Relaxed surfaces of NbTaGa2Zn4 (P4/mmm)

Miller indices refer to the conventional cell with roughly a = 3.9 Å, c = 8.0 Å. A slab's termination, or an adsorbate's site, needn't be the most stable one. Unless it was free, the lattice is the bulk crystal's, which may come from another functional.

A (112) slab (10 Ga, 5 Nb, 5 Ta and 20 Zn atoms), relaxed in r2SCAN:
40
Lattice="5.4747 0 0 0 9.6554 0 0 0 23.9246" pbc="T T F"
Ga 0 1.721 7.232
Zn 1.359 4.077 7.249
Zn 4.116 4.077 7.249
Ga 2.737 6.561 7.248
Zn 1.387 8.928 7.242
Zn 4.088 8.928 7.242
Ta 2.737 1.68 7.621
Nb 0 6.514 7.597
Ta 0 0.137 9.727
Ga 2.737 0.106 9.686
Zn 1.337 2.574 9.689
Zn 4.137 2.574 9.689
Ga 0 4.942 9.67
Nb 2.737 4.965 9.732
Zn 1.396 7.401 9.682
Zn 4.079 7.401 9.682
Zn 1.37 1.031 11.964
Zn 4.105 1.031 11.964
Nb 0 3.447 11.962
Ga 2.737 3.447 11.962
Zn 1.37 5.863 11.961
Zn 4.105 5.863 11.961
Ga 0 8.275 11.962
Ta 2.737 8.275 11.962
Nb 2.737 1.929 14.193
Zn 1.337 4.32 14.235
Zn 4.137 4.32 14.235
Ta 0 6.757 14.198
Ga 2.737 6.788 14.238
Zn 1.396 9.148 14.243
Zn 4.079 9.148 14.243
Ga 0 1.952 14.254
Nb 0 0.38 16.327
Ta 2.737 5.214 16.304
Ga 2.737 0.333 16.676
Zn 1.359 2.816 16.676
Zn 4.116 2.816 16.676
Ga 0 5.173 16.693
Zn 1.387 7.621 16.682
Zn 4.088 7.621 16.682

A (001) slab (4 Ga, 2 Nb, 2 Ta and 8 Zn atoms), relaxed in r2SCAN with the first 8 atoms held:
16
Lattice="3.8712 0 0 0 3.8712 0 0 0 28.8135" pbc="T T F"
Zn 1.936 0 11.417
Zn 0 1.936 11.417
Nb 0 0 13.41
Ga 1.936 1.936 13.41
Zn 1.936 0 15.403
Zn 0 1.936 15.403
Ta 0 0 17.387
Ga 1.936 1.936 17.387
Zn 1.936 0 7.368
Zn 0 1.936 7.368
Ga 1.936 1.936 9.3
Ta 0 0 9.488
Zn 1.936 0 19.382
Zn 0 1.936 19.382
Nb 0 0 21.255
Ga 1.936 1.936 21.535

A (113) slab (24 Ga, 12 Nb, 12 Ta and 48 Zn atoms), relaxed in r2SCAN:
96
Lattice="5.4747 0 0 0 22.8642 0 0 0 26.3263" pbc="T T F"
Ga 2.737 0.142 7.44
Nb 0 0.02 7.65
Zn 1.384 2.426 7.79
Zn 4.091 2.426 7.79
Zn 1.327 13.916 7.97
Zn 4.148 13.916 7.97
Ga 2.737 16.263 8.139
Ga 0 4.799 8.231
Ta 0 16.139 8.543
Ta 2.737 4.687 8.615
Zn 1.359 7.089 8.684
Zn 4.116 7.089 8.684
Zn 1.393 18.514 8.653
Zn 4.082 18.514 8.653
Ga 0 20.74 9.123
Ga 2.737 9.467 9.159
Nb 2.737 20.928 9.336
Nb 0 9.408 9.499
Zn 1.356 11.762 9.583
Zn 4.119 11.762 9.583
Zn 1.37 0.417 9.86
Zn 4.104 0.417 9.86
Ga 2.737 2.721 10.326
Ga 0 14.157 10.348
Ta 2.737 14.174 10.336
Ta 0 2.768 10.368
Zn 1.403 16.57 10.743
Zn 4.072 16.57 10.743
Zn 1.338 5.138 10.811
Zn 4.137 5.138 10.811
Ga 0 7.458 11.241
Nb 0 18.909 11.233
Ga 2.737 18.939 11.161
Nb 2.737 7.474 11.299
Zn 1.39 9.859 11.734
Zn 4.084 9.859 11.734
Zn 1.344 21.289 11.681
Zn 4.131 21.289 11.681
Ga 2.737 12.189 12.128
Ga 0 0.823 12.23
Ta 2.737 0.787 12.246
Ta 0 12.202 12.213
Zn 1.373 3.165 12.729
Zn 4.102 3.165 12.729
Zn 1.375 14.576 12.689
Zn 4.1 14.576 12.689
Ga 0 16.956 13.133
Nb 2.737 16.969 13.119
Nb 0 5.529 13.208
Ga 2.737 5.542 13.193
Zn 1.362 7.923 13.637
Zn 4.112 7.923 13.637
Zn 1.364 19.333 13.597
Zn 4.11 19.333 13.597
Ta 2.737 10.296 14.113
Ta 0 21.712 14.08
Ga 2.737 21.675 14.097
Ga 0 10.309 14.199
Zn 1.394 1.21 14.645
Zn 4.081 1.21 14.645
Zn 1.347 12.639 14.592
Zn 4.128 12.639 14.592
Nb 0 15.024 15.027
Nb 2.737 3.589 15.093
Ga 2.737 15.04 15.085
Ga 0 3.56 15.166
Zn 1.399 17.36 15.515
Zn 4.075 17.36 15.515
Zn 1.335 5.928 15.584
Zn 4.14 5.928 15.584
Ta 0 8.324 15.99
Ga 2.737 8.341 15.978
Ta 2.737 19.73 15.958
Ga 0 19.778 16
Zn 1.367 22.081 16.466
Zn 4.108 22.081 16.466
Zn 1.382 10.736 16.744
Zn 4.093 10.736 16.744
Nb 2.737 13.091 16.827
Nb 0 1.57 16.99
Ga 2.737 1.759 17.203
Ga 0 13.031 17.167
Zn 1.378 15.409 17.643
Zn 4.096 15.409 17.643
Zn 1.344 3.984 17.673
Zn 4.13 3.984 17.673
Ta 0 17.811 17.712
Ta 2.737 6.359 17.783
Ga 2.737 17.699 18.095
Ga 0 6.235 18.187
Zn 1.41 8.583 18.356
Zn 4.064 8.583 18.356
Zn 1.354 20.072 18.536
Zn 4.121 20.072 18.536
Nb 2.737 22.478 18.677
Ga 0 22.356 18.886

A (111) slab (16 Ga, 8 Nb, 8 Ta and 32 Zn atoms), relaxed in r2SCAN:
64
Lattice="5.4747 0 0 0 16.8223 0 0 0 25.2534" pbc="T T F"
Ga 0 15.706 7.335
Nb 2.737 15.853 7.587
Zn 1.391 13.474 7.998
Zn 4.084 13.474 7.998
Zn 1.438 5.051 8.2
Zn 4.037 5.051 8.2
Ga 0 2.85 8.519
Ga 2.737 11.229 8.539
Ta 2.737 2.807 8.911
Ta 0 11.303 8.954
Zn 1.37 8.934 9.186
Zn 4.105 8.934 9.186
Zn 1.304 0.543 9.256
Zn 4.17 0.543 9.256
Ga 0 6.707 9.646
Nb 2.737 6.601 10.065
Nb 0 15.01 10.108
Ga 2.737 15.015 10.055
Zn 1.339 4.29 10.714
Zn 4.135 4.29 10.714
Zn 1.407 12.718 10.702
Zn 4.068 12.718 10.702
Ta 0 1.956 11.318
Ga 2.737 1.929 11.362
Ga 0 10.368 11.366
Ta 2.737 10.407 11.374
Zn 1.357 8.072 11.896
Zn 4.118 8.072 11.896
Zn 1.373 16.474 11.969
Zn 4.101 16.474 11.969
Nb 0 5.757 12.594
Ga 2.737 5.759 12.599
Ga 0 14.129 12.654
Nb 2.737 14.132 12.66
Zn 1.364 3.414 13.284
Zn 4.111 3.414 13.284
Zn 1.38 11.816 13.358
Zn 4.094 11.816 13.358
Ga 0 1.137 13.892
Ta 2.737 1.11 13.935
Ta 0 9.482 13.88
Ga 2.737 9.52 13.888
Zn 1.398 15.599 14.54
Zn 4.077 15.599 14.54
Zn 1.33 7.17 14.552
Zn 4.144 7.17 14.552
Nb 2.737 4.879 15.145
Ga 0 4.873 15.198
Nb 0 13.287 15.188
Ga 2.737 13.181 15.608
Zn 1.433 2.523 15.998
Zn 4.042 2.523 15.998
Zn 1.367 10.954 16.068
Zn 4.108 10.954 16.068
Ta 0 0.259 16.342
Ta 2.737 8.586 16.299
Ga 2.737 0.216 16.734
Ga 0 8.659 16.714
Zn 1.299 14.837 17.054
Zn 4.175 14.837 17.054
Zn 1.347 6.414 17.255
Zn 4.128 6.414 17.255
Nb 0 4.035 17.666
Ga 2.737 4.182 17.918
